Relaxed structures from a DFT study of an O vacancy near the interface of amorphous HfO2 on amorphous In3GaZn2O8

They can include metastable forms and reference structures, such as a clean host or a free molecule. Learned potentials proposed many of the starting structures, and made any amorphous part.

A reaction's end (Ga10HHf40In30O159Zn20, charge +1), relaxed in HSE06:
260
Lattice="11 0 0 0 11 0 0 0 26.6804" pbc="T T T"
O 4.335 5.793 0.34
In 1.716 9.262 0.264
O 5.036 0.057 0.545
Ga 0.838 4.096 0.749
O 3.467 8.296 0.733
In 9.648 1.844 0.938
O 10.524 5.418 0.939
Zn 5.029 1.916 1.097
O 0.399 7.814 1.135
O 7.023 5.331 1.433
Zn 6.904 7.422 1.422
O 7.441 9.667 1.458
O 8.859 7.363 1.578
In 9.609 9.405 1.794
In 1.886 0.973 1.946
O 0.58 2.62 1.902
In 4.846 9.529 1.948
O 0.694 10.237 1.908
O 1.935 5.06 2.007
In 3.661 6.539 2.119
Zn 7.21 0.458 2.182
O 3.538 2.194 2.429
Zn 5.908 4.152 2.411
In 8.883 5.305 2.359
Ga 0.726 6.471 2.396
O 9.232 0.433 2.46
O 6.41 2.304 2.518
O 9.155 3.244 2.786
O 5.383 7.644 2.771
O 3.119 10.44 2.925
Zn 3.016 3.838 3.316
O 2.112 7.359 3.278
O 4.603 5.051 3.462
O 5.795 10.727 3.506
O 10.505 5.974 3.676
In 1.536 9.262 3.662
Zn 4.26 0.886 3.79
O 10.251 9.126 3.906
Zn 7.737 2.455 3.955
In 10.987 3.45 3.969
O 0.669 1.366 4.238
O 7.904 5.668 4.265
In 9.961 0.179 4.467
In 5.788 6.59 4.658
In 9.249 7.413 4.709
O 1.851 3.958 4.846
O 8.024 0.703 4.933
O 7.286 8.112 4.906
In 6.644 9.969 5.263
O 3.545 1.403 5.455
O 9.826 3.778 5.648
O 7.091 3.118 5.69
O 3.85 6.928 5.667
O 1.851 9.307 5.704
Ga 8.086 4.694 5.877
In 1.583 1.311 6.131
In 2.626 5.303 6.234
O 4.758 9.756 6.322
O 6.309 5.517 6.37
O 10.713 0.139 6.466
Ga 3.362 8.509 6.455
O 9.906 7.952 6.612
Ga 4.25 0.456 6.881
In 7.632 1.419 6.925
Zn 5.505 3.603 6.863
Zn 0.304 9.255 6.892
O 7.474 10.351 7.167
O 5.581 1.587 7.4
O 3.836 4.28 7.519
O 8.816 5.388 7.485
O 1.036 5.643 7.507
In 10.595 4.093 7.607
O 2.686 0.388 7.827
O 0.901 2.385 7.856
O 9.08 2.343 8.013
Ga 9.062 7.143 7.989
Zn 6.348 6.045 8.194
O 2.87 8.171 8.2
In 10.503 0.813 8.453
O 7.419 7.615 8.698
O 6.348 4.051 8.814
O 0.433 9.865 8.786
In 6.764 9.676 8.936
Zn 1.642 6.744 8.972
Zn 2.193 1.968 9.307
Zn 5.443 1.363 9.42
In 2.714 9.848 9.444
O 10.123 7.12 9.547
O 4.855 10.463 9.491
O 7.314 1.1 9.641
In 4.337 4.457 9.574
In 8.039 3.294 9.686
O 10.086 4.122 9.72
O 4.003 2.459 9.909
O 5.295 6.384 9.9
O 8.923 9.681 9.972
Ga 10.74 8.865 10.183
O 2.697 5.626 10.255
O 10.331 1.059 10.468
O 1.384 7.968 10.59
H 8.445 9.065 10.551
O 2.257 0.445 10.671
Ga 9.82 5.689 10.691
O 6.506 9.122 10.977
O 1.627 2.925 11.122
O 8.055 5.256 11.123
In 6.983 7.058 11.067
In 3.785 7.161 11.192
In 8.442 0.545 11.279
O 3.521 9.141 11.501
In 10.615 2.901 11.589
Ga 5.089 10.135 11.581
O 8.495 2.68 11.691
Zn 0.754 0.276 11.838
In 3.518 1.891 11.932
O 10.802 9.537 11.991
O 4.024 4.03 12.127
In 2.017 4.725 12.085
O 10.856 5.135 12.108
O 5.386 0.884 12.193
O 5.408 6.74 12.609
In 1.28 8.232 12.762
In 8.916 8.418 12.836
Zn 8.011 4.15 12.881
O 8.006 10.679 13.033
O 10.777 1.391 13.111
O 2.592 6.553 13.097
Ga 4.942 5.068 13.297
O 2.543 0.923 13.512
O 5.155 9.82 13.629
O 10.629 7.332 13.704
O 6.373 4.078 13.806
O 1.173 3.823 13.884
Zn 5.857 8.029 14.066
Hf 6.343 0.361 14.233
Hf 10.934 5.468 14.344
Zn 3.327 10.314 14.331
O 9.167 4.506 14.386
O 7.706 7.999 14.421
Zn 9.726 0.568 14.635
O 2.187 8.71 14.604
Hf 1.125 1.927 14.703
O 4.285 5.28 15.018
O 5.196 1.894 15.099
O 8.034 0.442 15.418
Hf 3.086 6.976 15.351
O 0.453 10.895 15.378
O 10.387 2.376 15.624
Zn 8.292 6.738 15.656
O 4.827 7.961 15.715
Hf 5.798 3.88 15.792
O 1.45 5.841 15.761
O 2.42 2.326 16.206
O 9.985 5.898 16.211
O 5.806 10.71 16.17
O 3.071 10.676 16.279
O 7.448 2.795 16.417
Hf 9.23 3.813 16.434
O 6.929 5.432 16.4
Hf 1.327 9.698 16.705
Hf 4.314 1.167 16.837
O 2.374 7.787 17.194
O 7.607 7.883 17.18
Hf 5.797 8.903 17.227
Hf 7.78 0.908 17.339
O 4.601 3.373 17.333
O 10.742 8.248 17.396
O 0.135 4.087 17.568
Hf 0.615 6.37 17.6
O 9.463 10.674 17.695
Hf 2.028 3.3 17.887
O 9.248 2.085 18.23
O 8.646 4.66 18.21
O 5.921 1.256 18.313
Hf 7.086 6.002 18.374
Hf 9.024 8.801 18.393
O 5.277 7.376 18.461
O 4.486 9.889 18.539
O 7.207 10.031 18.531
O 1.269 10.655 18.485
O 3.347 1.857 18.667
O 2.166 5.175 18.687
O 0.897 2.14 19.121
Hf 10.481 0.571 19.237
O 5.968 4.773 19.319
Hf 5.22 2.973 19.446
Hf 10.064 3.686 19.429
O 10.701 5.886 19.495
O 8.343 7.171 19.546
Hf 3.66 8.16 19.479
O 1.553 7.749 19.794
O 10.013 9.489 20.031
Hf 5.889 10.71 20.038
Hf 2.486 0.687 20.106
O 6.813 2.406 20.505
Hf 1.544 5.791 20.623
O 4.502 1.04 20.731
O 9.825 1.957 20.698
O 8.716 4.498 20.729
O 3.646 6.525 20.662
O 2.72 9.748 20.792
O 5.058 9.025 20.926
O 0.626 0.202 21.01
O 0.483 4.005 21.034
O 4.31 3.682 21.164
Hf 9.315 6.336 21.157
Hf 0.714 9.085 21.211
O 7.307 10.624 21.394
O 2.296 1.938 21.727
O 0.121 6.989 21.883
Hf 7.48 3.474 21.978
Hf 0.312 2.161 22.078
O 8.061 7.61 22.12
Hf 4.4 5.488 22.247
O 6.42 5.206 22.395
O 2.26 5.636 22.534
Hf 3.897 9.159 22.635
Hf 4.15 2.155 22.664
Hf 8.218 9.523 22.673
O 1.966 8.57 22.849
O 10.232 9.408 22.816
O 4.215 0.053 23.141
O 8.868 5.37 23.083
O 6.195 2.361 23.264
O 8.888 2.621 23.273
O 4.79 7.383 23.285
O 4.038 4.05 23.649
O 0.602 0.691 23.727
O 0.424 3.26 23.816
Hf 7.274 6.585 23.804
Hf 1.353 6.862 23.819
O 7.285 8.647 24.272
O 8.617 10.916 24.265
Hf 9.72 4.22 24.546
O 3.21 1.838 24.577
Hf 7.535 1.712 24.676
Hf 10.522 10.26 24.693
O 10.939 5.918 24.918
O 3.747 9.221 24.867
O 6.141 0.203 24.957
O 5.759 5.818 25.01
O 2.816 6.313 25.049
Hf 4.132 0.138 25.282
Hf 1.173 1.92 25.259
O 0.594 8.515 25.253
O 8.044 3.512 25.488
O 8.422 6.258 25.493
Hf 3.853 4.358 25.611
Hf 4.491 7.405 25.595
Hf 7.312 9.892 26.062
O 10.848 0.594 26.195
O 10.599 3.151 26.205
O 9.311 9.159 26.218
O 2.167 3.531 26.284
Zn 6.779 4.708 26.305
O 5.277 3.219 26.413
Hf 10.039 7.125 26.361
O 2.375 0.311 26.518
O 6.035 8.329 26.562
O 7.943 0.979 26.653
